Relaxed point defects in NiMnSi2O6 (P21/c)

Each is one defect in a periodic cell, named by the atoms that it adds and removes. Nearby atoms may have rearranged, and its site needn't be the most stable one. Unless it was free, the lattice is the bulk crystal's, which may come from another functional.

One O vacancy (Mn12Ni12O71Si24), relaxed in r2SCAN+U:
119
Lattice="-1.664 -8.8822 4.9772 8.0596 8.8822 4.9614 -1.664 17.7643 4.9772" pbc="T T T"
Si 0.051 3.252 1.331
O 2.979 2.57 2.603
O 0.095 2.488 2.875
O 2.555 5.842 3.131
Ni 1.224 -1.396 3.643
Mn 1.248 4.239 3.636
Si 4.105 5.861 3.638
Ni 1.224 7.479 3.628
Si 3.113 1.432 3.814
Si -0.829 1.487 3.818
Si -0.87 10.296 3.836
O -0.192 0.036 4.053
O -0.083 5.864 4.115
O -0.228 8.852 4.075
O -0.107 -3.002 4.158
O 4.643 4.506 4.292
O 4.239 7.007 4.839
O 2.142 1.862 5.087
O 2.14 10.733 5.087
O -0.759 2.13 5.346
O -0.772 10.978 5.346
O -0.752 -6.73 5.367
O 1.736 -1.462 5.626
O 1.753 7.436 5.617
O 1.745 13.24 5.641
O 1.749 16.324 5.628
O 1.744 4.36 5.652
O 6.642 8.923 5.84
O 6.536 11.943 5.806
Ni 0.297 -3.167 6.145
Mn 0.409 0.133 6.095
Ni 0.394 5.842 6.121
Si 3.295 7.446 6.13
Si 7.277 7.481 6.096
Mn 0.427 9.049 6.104
Ni 0.394 14.724 6.122
Si 3.29 16.329 6.139
Mn 0.41 17.94 6.123
Si -1.703 3.041 6.331
Si 2.274 2.997 6.302
Mn 5.131 4.594 6.308
Ni 5.214 10.308 6.294
Si -1.705 11.913 6.327
Si 2.279 11.88 6.29
Mn 5.138 13.482 6.311
O -0.927 -1.506 6.618
O -1.069 4.486 6.581
O -0.915 7.442 6.63
O -1.064 13.357 6.565
O -0.915 16.315 6.635
O 3.819 -0.093 6.793
O 3.813 2.983 6.812
O 3.848 8.804 6.77
O 3.82 11.871 6.799
O 3.832 17.686 6.789
O 6.338 6.565 7.082
O 6.331 15.42 7.077
O 3.424 6.309 7.342
O 3.419 15.189 7.35
O 1.304 2.583 7.579
O 1.315 11.464 7.574
O -1.602 2.347 7.834
O -1.601 11.24 7.839
O 0.905 0.079 8.121
O 0.918 5.908 8.109
O 0.921 8.962 8.124
O 0.912 14.771 8.116
O 0.923 17.835 8.14
O 5.659 1.47 8.3
O 5.788 4.424 8.315
O 5.691 10.371 8.27
O 5.776 13.306 8.347
O 5.655 19.216 8.284
Mn -0.402 4.294 8.597
Si 2.459 5.893 8.623
Si 6.427 5.862 8.574
Ni -0.442 7.504 8.617
Mn -0.413 13.159 8.588
Si 6.43 14.738 8.588
Si 2.453 14.765 8.628
Mn 4.323 -0.147 8.805
Si 1.442 1.436 8.781
Ni 4.352 3.059 8.807
Mn 4.36 8.754 8.784
Si -2.533 10.331 8.849
Si 1.455 10.319 8.778
Ni 4.342 11.934 8.792
Mn 4.311 17.608 8.811
Ni 4.344 20.808 8.792
O -1.749 5.901 9.118
O -1.894 8.882 9.084
O 2.984 1.456 9.294
O 2.984 4.526 9.266
O 2.997 10.33 9.286
O 2.98 13.401 9.277
O 2.987 19.214 9.304
O 5.491 6.787 9.559
O 5.516 15.676 9.573
O 5.506 24.548 9.572
O 2.591 7.023 9.839
O 2.586 15.901 9.839
O 0.491 10.731 10.06
O 0.037 13.217 10.625
O 4.985 8.918 10.827
O 4.822 11.879 10.776
O 4.965 17.8 10.832
O 4.82 20.756 10.774
Si 5.596 7.465 11.069
Si 1.61 16.317 11.115
Si 5.608 16.361 11.082
Ni 3.516 10.278 11.279
Si 0.608 11.867 11.27
Mn 3.477 13.486 11.297
Ni 3.512 19.16 11.294
O 2.148 11.875 11.778
O 4.674 15.431 12.061
O 1.74 15.164 12.313
O 4.133 13.299 13.317
Si 4.776 14.74 13.566
